Relaxed crystal structures

Ge4Te3S (P2/c), relaxed in r2SCAN+rVV10:
{"group": "P2/c", "cell": {"a": 7.114, "b": 8.612, "c": 7.163, "beta": 110.44}, "sites": [["Ge", "4g", 0.2469, 0.1478, 0.4915], ["Ge", "4g", 0.2774, 0.3375, 0.0244], ["Te", "2e", 0, 0.3674, 0.25], ["Te", "2e", 0, 0.8782, 0.25], ["Te", "2f", 0.5, 0.622, 0.25], ["S", "2f", 0.5, 0.1541, 0.25]]}

BaGe2Se5 (Fd-3m), relaxed in r2SCAN+rVV10:
{"group": "Fd-3m", "origin": 1, "cell": {"a": 15.644}, "sites": [["Ba", "16d", 0.625, 0.625, 0.625], ["Ge", "32e", 0.9166, 0.9166, 0.9166], ["Se", "32e", 0.832, 0.832, 0.832], ["Se", "48f", 0.178, 0, 0]]}

CsGaGe4Se10 (I-4), relaxed in r2SCAN+rVV10:
{"group": "I-4", "cell": {"a": 8.772, "c": 15.182}, "sites": [["Cs", "2b", 0, 0, 0.5], ["Ga", "2d", 0, 0.5, 0.75], ["Ge", "8g", 0.1901, 0.0851, 0.086], ["Se", "8g", 0.3789, 0.2029, 0.1698], ["Se", "8g", 0.2976, 0.8881, -0.0008], ["Se", "4e", 0, 0, 0.184]]}

KGaGe4Se10 (I-4), relaxed in r2SCAN+rVV10:
{"group": "I-4", "cell": {"a": 8.45, "c": 15.673}, "sites": [["K", "2b", 0, 0, 0.5], ["Ga", "2d", 0, 0.5, 0.75], ["Ge", "8g", 0.197, 0.0863, 0.0843], ["Se", "8g", 0.388, 0.2124, 0.1673], ["Se", "8g", 0.3051, 0.8768, 0.0012], ["Se", "4e", 0, 0, 0.1793]]}

RbGaGe4Se10 (I-4), relaxed in r2SCAN+rVV10:
{"group": "I-4", "cell": {"a": 8.589, "c": 15.461}, "sites": [["Rb", "2b", 0, 0, 0.5], ["Ga", "2d", 0, 0.5, 0.75], ["Ge", "8g", 0.1939, 0.086, 0.0849], ["Se", "8g", 0.384, 0.2083, 0.1683], ["Se", "8g", 0.3021, 0.8824, 0.0002], ["Se", "4e", 0, 0, 0.1812]]}

KInGe4Se10 (I-4), relaxed in r2SCAN+rVV10:
{"group": "I-4", "cell": {"a": 8.451, "c": 16.042}, "sites": [["K", "2b", 0, 0, 0.5], ["In", "2d", 0, 0.5, 0.75], ["Ge", "8g", 0.1924, 0.096, 0.0823], ["Se", "8g", 0.3779, 0.2293, 0.1635], ["Se", "8g", 0.3099, 0.8909, 0.0018], ["Se", "4e", 0, 0, 0.1754]]}

RbGe4BSe10 (I-4), relaxed in r2SCAN+rVV10:
{"group": "I-4", "cell": {"a": 8.712, "c": 14.419}, "sites": [["Rb", "2b", 0, 0, 0.5], ["B", "2d", 0, 0.5, 0.75], ["Ge", "8g", 0.1995, 0.0677, 0.0902], ["Se", "8g", 0.4006, 0.1753, 0.1757], ["Se", "8g", 0.2885, 0.859, -0.0005], ["Se", "4e", 0, 0, 0.193]]}

CsGe4BSe10 (I-4), relaxed in r2SCAN+rVV10:
{"group": "I-4", "cell": {"a": 8.871, "c": 14.165}, "sites": [["Cs", "2b", 0, 0, 0.5], ["B", "2d", 0, 0.5, 0.75], ["Ge", "8g", 0.1963, 0.0668, 0.0915], ["Se", "8g", 0.3977, 0.1711, 0.176], ["Se", "8g", 0.2842, 0.8638, -0.0016], ["Se", "4e", 0, 0, 0.1965]]}

RbGaGe4Se10 (P-1), relaxed in r2SCAN+rVV10:
{"group": "P-1", "cell": {"a": 9.994, "b": 7.536, "c": 13.034, "alpha": 85.83, "beta": 92.24, "gamma": 90.69}, "sites": [["Rb", "2i", 0.242, 0.7972, 0.8031], ["Ga", "2i", 0.7603, 0.7356, 0.7492], ["Ge", "2i", 0.9168, 0.8253, 0.9922], ["Ge", "2i", 0.5897, 0.6658, 0.9863], ["Ge", "2i", 0.8525, 0.5663, 0.5177], ["Ge", "2i", 0.6496, 0.934, 0.5146], ["Se", "2i", 0.9317, 0.6128, 0.8708], ["Se", "2i", 0.5871, 0.8703, 0.8441], ["Se", "2i", 0.7082, 0.4838, 0.6519], ["Se", "2i", 0.8176, 0.991, 0.6395], ["Se", "2i", 0.8892, 0.1136, 0.9066], ["Se", "2i", 0.6204, 0.3707, 0.9373], ["Se", "2i", 0.0694, 0.6792, 0.5676], ["Se", "2i", 0.4414, 0.8017, 0.5695], ["Se", "2i", 0.7514, 0.743, 0.1141], ["Se", "2i", 0.7412, 0.76, 0.3903]]}

RbGaGe4Se10 (Pc), relaxed in r2SCAN+rVV10:
{"group": "Pn", "cell": {"a": 7.417, "b": 12.904, "c": 10.295, "beta": 89.57}, "sites": [["Rb", "2a", 0.78, 0.8216, 0.24], ["Ge", "2a", 0.8113, 0.7543, 0.7436], ["Ga", "2a", 0.8769, 0.9976, 0.893], ["Ge", "2a", 0.6944, 0.989, 0.5761], ["Ge", "2a", 0.6493, 0.5088, 0.8401], ["Ge", "2a", 1.0085, 0.5197, 0.6285], ["Se", "2a", 0.6798, 0.8498, 0.9117], ["Se", "2a", 0.9218, 0.8574, 0.5707], ["Se", "2a", 0.5741, 0.6391, 0.6858], ["Se", "2a", 0.0745, 0.6518, 0.783], ["Se", "2a", 0.1823, 0.9327, 0.8721], ["Se", "2a", 0.4113, 0.9077, 0.5914], ["Se", "2a", 0.7731, 0.5616, 0.0444], ["Se", "2a", 0.8858, 0.5728, 0.4238], ["Se", "2a", 0.7701, 0.1154, 0.7313], ["Se", "2a", 0.8351, 0.3876, 0.7295]]}
